Relaxed structures: Cu2ZnGeS4

In Cu2ZnGeS4, one Ge atom in 4 was replaced by Cd or Pt. All runs used one cell of 32 atoms, in which the atoms and the lattice relaxed.

Cd substituting for Ge in Cu2ZnGeS4 (I-4), 1 in 4, spin-polarized, relaxed in r2SCAN:
{"group": "I-4", "cell": {"a": 7.511, "c": 21.39}, "sites": [["Cd", "2d", 0, 0.5, 0.75], ["Cu", "4e", 0, 0, 0.2528], ["Cu", "4f", 0, 0.5, 0.5058], ["Cu", "8g", 0.2436, 0.7464, 0.3774], ["Ge", "2a", 0, 0, 0], ["Ge", "2b", 0, 0, 0.5], ["Ge", "2c", 0, 0.5, 0.25], ["S", "8g", 0.0033, 0.7585, 0.9365], ["S", "8g", 0.0034, 0.2532, 0.1888], ["S", "8g", 0.0034, 0.746, 0.4431], ["S", "8g", 0.0067, 0.234, 0.6813], ["Zn", "8g", 0.2417, 0.2475, 0.3754]]}

Cd substituting for Ge in Cu2ZnGeS4 (I-4), 1 in 4, spin-polarized, relaxed in PBEsol:
{"group": "I-4", "cell": {"a": 7.451, "c": 21.261}, "sites": [["Cd", "2d", 0, 0.5, 0.75], ["Cu", "4e", 0, 0, 0.2518], ["Cu", "4f", 0, 0.5, 0.5057], ["Cu", "8g", 0.2431, 0.7454, 0.3772], ["Ge", "2a", 0, 0, 0], ["Ge", "2b", 0, 0, 0.5], ["Ge", "2c", 0, 0.5, 0.25], ["S", "8g", 0.004, 0.7431, 0.4424], ["S", "8g", 0.0044, 0.2499, 0.1884], ["S", "8g", 0.0046, 0.7552, 0.936], ["S", "8g", 0.0081, 0.2329, 0.6818], ["Zn", "8g", 0.2424, 0.2472, 0.3752]]}

Cd substituting for Ge in Cu2ZnGeS4 (I-4), 1 in 4, spin-polarized, relaxed in r2SCAN+D3(BJ):
{"group": "I-4", "cell": {"a": 7.465, "c": 21.279}, "sites": [["Cd", "2d", 0, 0.5, 0.75], ["Cu", "4e", 0, 0, 0.2524], ["Cu", "4f", 0, 0.5, 0.5062], ["Cu", "8g", 0.2432, 0.7456, 0.3775], ["Ge", "2a", 0, 0, 0], ["Ge", "2b", 0, 0, 0.5], ["Ge", "2c", 0, 0.5, 0.25], ["S", "8g", 0.0033, 0.7583, 0.9363], ["S", "8g", 0.0034, 0.7453, 0.4431], ["S", "8g", 0.0034, 0.2527, 0.1887], ["S", "8g", 0.0071, 0.2336, 0.6813], ["Zn", "8g", 0.2416, 0.2477, 0.3754]]}

Pt substituting for Ge in Cu2ZnGeS4 (I-4), 1 in 4, relaxed in r2SCAN:
{"group": "I-4", "cell": {"a": 7.557, "c": 20.765}, "sites": [["Cu", "4e", 0, 0, 0.2511], ["Cu", "4f", 0, 0.5, 0.5025], ["Cu", "8g", 0.2441, 0.2458, 0.6255], ["Ge", "2a", 0, 0, 0], ["Ge", "2b", 0, 0, 0.5], ["Ge", "2c", 0, 0.5, 0.25], ["Pt", "2d", 0, 0.5, 0.75], ["S", "8g", 0.0027, 0.7551, 0.9368], ["S", "8g", 0.0041, 0.2552, 0.1879], ["S", "8g", 0.0042, 0.7519, 0.4398], ["S", "8g", 0.0062, 0.2428, 0.6898], ["Zn", "8g", 0.2436, 0.7545, 0.627]]}

Pt substituting for Ge in Cu2ZnGeS4 (I-4), 1 in 4, relaxed in PBEsol:
{"group": "I-4", "cell": {"a": 7.496, "c": 20.67}, "sites": [["Cu", "4e", 0, 0, 0.2507], ["Cu", "4f", 0, 0.5, 0.5024], ["Cu", "8g", 0.2459, 0.754, 0.3746], ["Ge", "2a", 0, 0, 0], ["Ge", "2b", 0, 0, 0.5], ["Ge", "2c", 0, 0.5, 0.25], ["Pt", "2d", 0, 0.5, 0.75], ["S", "8g", 0.0039, 0.7517, 0.9364], ["S", "8g", 0.0048, 0.2516, 0.1876], ["S", "8g", 0.0049, 0.7488, 0.4392], ["S", "8g", 0.0078, 0.2428, 0.6897], ["Zn", "8g", 0.2432, 0.7541, 0.627]]}

Pt substituting for Ge in Cu2ZnGeS4 (I-4), 1 in 4, relaxed in r2SCAN+D3(BJ):
{"group": "I-4", "cell": {"a": 7.516, "c": 20.643}, "sites": [["Cu", "4e", 0, 0, 0.2505], ["Cu", "4f", 0, 0.5, 0.5027], ["Cu", "8g", 0.2445, 0.2457, 0.6253], ["Ge", "2a", 0, 0, 0], ["Ge", "2b", 0, 0, 0.5], ["Ge", "2c", 0, 0.5, 0.25], ["Pt", "2d", 0, 0.5, 0.75], ["S", "8g", 0.0026, 0.7549, 0.9367], ["S", "8g", 0.0041, 0.7513, 0.4398], ["S", "8g", 0.0042, 0.2548, 0.1877], ["S", "8g", 0.0065, 0.2423, 0.6897], ["Zn", "8g", 0.2436, 0.7547, 0.6269]]}
